Relaxed crystal structures

ScPO4 (Cmcm), relaxed in r2SCAN+U:
{"group": "Cmcm", "cell": {"a": 5.293, "b": 8.001, "c": 6.678}, "sites": [["Sc", "4a", 0, 0, 0], ["P", "4c", 0, 0.3526, 0.25], ["O", "8f", 0, 0.2487, 0.0604], ["O", "8g", 0.241, 0.466, 0.25]]}

GaPO4 (Cmcm), relaxed in r2SCAN+U:
{"group": "Cmcm", "cell": {"a": 5.191, "b": 7.672, "c": 6.206}, "sites": [["Ga", "4a", 0, 0, 0], ["P", "4c", 0, 0.3478, 0.25], ["O", "8f", 0, 0.2412, 0.0452], ["O", "8g", 0.2451, 0.4676, 0.25]]}

ZnSO4 (Cmcm), relaxed in r2SCAN+U:
{"group": "Cmcm", "cell": {"a": 5.22, "b": 7.867, "c": 6.483}, "sites": [["Zn", "4a", 0, 0, 0], ["S", "4c", 0, 0.3501, 0.25], ["O", "8f", 0, 0.2488, 0.0612], ["O", "8g", 0.2328, 0.4621, 0.25]]}
